Relaxed crystal structures

VFeSi2 (P21), relaxed in r2SCAN:
{"group": "P2_1", "cell": {"a": 4.631, "b": 4.573, "c": 4.629, "beta": 90.93}, "sites": [["V", "2a", 0.1308, 0, 0.1005], ["Fe", "2a", 0.3618, 0.7251, 0.6157], ["Si", "2a", 0.1586, 0.2088, 0.587], ["Si", "2a", 0.3553, 0.5158, 0.1031]]}
